Relaxed structures: Fm-3m Co2MnSi(110) on Pnma CaZrO3(001)

2 cells of Co2MnSi(110) on 1 of CaZrO3(001), with [001] along [100]; the film is strained by +3.5% and +1.5% in the plane and −2.7% along its normal. The learned potential PET-MAD placed the film on the substrate, for up to three pairs of terminations. DFT then relaxed up to 6 Å on each side of the interface, with the rest of the substrate held and the rest of the film rigid, and the same atoms of each slab alone.

The interface (14 Ca, 24 Co, 12 Mn, 42 O, 12 Si and 14 Zr atoms), relaxed in r2SCAN+rVV10:
118
Lattice="5.7655 0 0 0 7.9986 0 0 0 43.2" pbc="T T F"
O 2.029 0.068 6.685
O 2.03 3.935 6.687
O 5.543 6.001 6.875
Ca 3.173 6.002 7.193
Ca 3.115 2.001 7.407
O 5.495 2.001 7.474
Zr 0.277 4.067 7.513
Zr 0.278 7.933 7.512
O 4.092 4.366 8.615
O 4.093 7.634 8.616
O 1.03 4.343 9.318
O 1.03 7.654 9.317
O 2.599 2 9.64
Zr 2.924 0.001 10.247
Zr 2.924 3.998 10.247
Ca 5.446 5.999 10.23
Ca 0.325 2 10.404
O 3.122 5.999 10.859
O 4.588 0.486 11.402
O 4.587 3.514 11.402
O 1.732 0.454 11.966
O 1.732 3.545 11.966
O 0.239 5.999 12.465
Ca 3.185 2 12.988
Zr 0 0 13.063
Zr 0 3.999 13.063
Ca 2.581 5.999 13.138
O 5.527 2 13.66
O 4.034 4.454 14.159
O 4.034 7.544 14.159
O 1.151 4.454 14.752
O 1.151 7.544 14.752
O 2.644 2 15.251
Zr 2.883 0 15.849
Zr 2.883 3.999 15.849
Ca 5.464 5.999 15.774
Ca 0.302 2 15.924
O 3.122 5.999 16.446
O 4.615 0.454 16.945
O 4.615 3.545 16.945
O 1.732 0.454 17.538
O 1.732 3.545 17.538
O 0.239 5.999 18.037
Zr 0 0 18.635
Ca 3.185 2 18.56
Zr 0 3.999 18.635
Ca 2.581 5.999 18.71
O 5.527 2 19.232
O 4.034 4.454 19.731
O 4.034 7.544 19.731
O 1.169 4.458 20.316
O 1.169 7.539 20.316
O 2.659 1.998 20.832
Zr 2.884 0.003 21.419
Zr 2.884 3.993 21.418
Ca 5.475 5.998 21.364
Ca 0.317 1.996 21.489
O 3.133 5.997 21.989
O 4.708 0.373 22.425
O 4.707 3.62 22.426
O 1.72 0.434 23.123
O 1.722 3.561 23.124
O 0.285 5.995 23.712
Zr 5.69 0.005 24.181
Zr 5.69 3.985 24.179
Ca 2.618 5.994 24.187
Ca 3.081 1.995 24.273
O 5.455 1.995 24.686
O 3.839 4.259 24.968
O 3.836 7.731 24.962
Co 5.453 1.983 26.791
Mn 3.877 4.002 26.848
Mn 3.877 7.961 26.845
Co 5.426 5.98 27
Co 2.362 1.981 27.067
Si 1.032 3.991 27.113
Co 2.36 5.98 27.103
Si 1.03 7.968 27.11
Si 3.91 1.98 28.844
Mn 0.965 1.979 28.939
Co 2.476 3.974 28.94
Co 5.302 3.971 28.912
Si 3.899 5.979 28.892
Co 2.477 7.983 28.938
Co 5.302 7.986 28.912
Mn 0.989 5.979 28.977
Co 2.462 1.977 30.852
Co 5.297 1.977 30.861
Si 1.008 3.971 30.861
Mn 3.887 3.975 30.865
Co 2.47 5.976 30.871
Co 5.3 5.976 30.871
Si 1.008 7.981 30.86
Mn 3.887 7.979 30.865
Mn 1.005 1.981 32.798
Si 3.888 1.981 32.798
Co 2.446 3.981 32.798
Co 5.329 3.981 32.798
Mn 1.005 5.981 32.798
Si 3.888 5.981 32.798
Co 2.446 7.98 32.798
Co 5.329 7.98 32.798
Co 2.446 1.981 34.715
Co 5.329 1.981 34.715
Si 1.005 3.981 34.715
Mn 3.888 3.981 34.715
Co 2.446 5.981 34.715
Co 5.329 5.981 34.715
Si 1.005 7.98 34.715
Mn 3.888 7.98 34.715
Mn 1.005 1.981 36.632
Si 3.888 1.981 36.632
Co 2.446 3.981 36.632
Co 5.329 3.981 36.632
Mn 1.005 5.981 36.632
Si 3.888 5.981 36.632
Co 2.446 7.98 36.632
Co 5.329 7.98 36.632

The strained slab of Fm-3m Co2MnSi(110) alone (24 Co, 12 Mn and 12 Si atoms), relaxed in r2SCAN+rVV10:
48
Lattice="5.7655 0 0 0 7.9986 0 0 0 23.04" pbc="T T F"
Mn 3.946 3.985 6.606
Mn 3.946 7.985 6.606
Co 2.416 1.986 6.675
Co 5.476 1.986 6.675
Co 2.416 5.985 6.675
Co 5.476 5.985 6.675
Si 1.063 3.985 6.767
Si 1.063 7.985 6.767
Si 3.946 1.986 8.549
Si 3.946 5.985 8.549
Mn 1.063 1.986 8.627
Co 2.514 3.985 8.618
Co 5.378 3.985 8.618
Mn 1.063 5.985 8.627
Co 2.514 7.985 8.618
Co 5.378 7.985 8.618
Co 2.526 1.986 10.541
Co 5.365 1.986 10.541
Si 1.063 3.985 10.54
Mn 3.946 3.985 10.548
Co 2.526 5.985 10.541
Co 5.365 5.985 10.541
Si 1.063 7.985 10.54
Mn 3.946 7.985 10.548
Mn 1.063 1.986 12.478
Si 3.946 1.986 12.478
Co 2.505 3.985 12.478
Co 5.387 3.985 12.478
Mn 1.063 5.985 12.478
Si 3.946 5.985 12.478
Co 2.505 7.985 12.478
Co 5.387 7.985 12.478
Co 2.505 1.986 14.395
Co 5.387 1.986 14.395
Si 1.063 3.985 14.395
Mn 3.946 3.985 14.395
Co 2.505 5.985 14.395
Co 5.387 5.985 14.395
Si 1.063 7.985 14.395
Mn 3.946 7.985 14.395
Mn 1.063 1.986 16.312
Si 3.946 1.986 16.312
Co 2.505 3.985 16.312
Co 5.387 3.985 16.312
Mn 1.063 5.985 16.312
Si 3.946 5.985 16.312
Co 2.505 7.985 16.312
Co 5.387 7.985 16.312
